Relaxed structures from a DFT study of the gas-phase addition MoO2I2 + NH3 → Mo(NH2O)(OH)I2

They can include metastable forms and fragments. Learned potentials proposed many of the starting structures.

A free molecule (3 H, 2 I, 1 Mo, 1 N and 2 O atoms, triplet), relaxed in ωB97X-D3(BJ):
9
pbc="F F F"
Mo -0.072 -0.2 0.58
I 0.068 -2.786 0.627
I -0.926 0.276 3.006
N -0.321 0.048 -1.557
H -0.709 -0.673 -2.157
H 0.075 0.82 -2.087
O -1.304 0.527 -0.672
O 1.514 0.781 0.702
H 1.675 1.208 1.557

A free molecule (3 H, 2 I, 1 Mo, 1 N and 2 O atoms, singlet), relaxed in ωB97X-D3(BJ):
9
pbc="F F F"
Mo -0.107 -0.513 -0.267
I -0.456 -3.08 0.021
I -1.543 -0.076 -2.376
N -0.335 1.4 0.688
H 0.401 1.867 1.212
H -1.133 2.007 0.522
O -0.74 0.235 1.364
O 1.737 -0.49 -0.529
H 2.175 -1.349 -0.634

The reactants' complex (3 H, 2 I, 1 Mo, 1 N and 2 O atoms, singlet), relaxed in ωB97X-D3(BJ):
9
pbc="F F F"
Mo -0.175 0.752 -0.579
I -1.598 2.468 -1.94
I -2.445 -0.441 0.238
O 0.809 0.072 -1.741
O 0.721 1.726 0.437
N 0.583 -0.948 0.744
H 0.28 -1.849 0.385
H 1.599 -0.921 0.766
H 0.225 -0.859 1.69
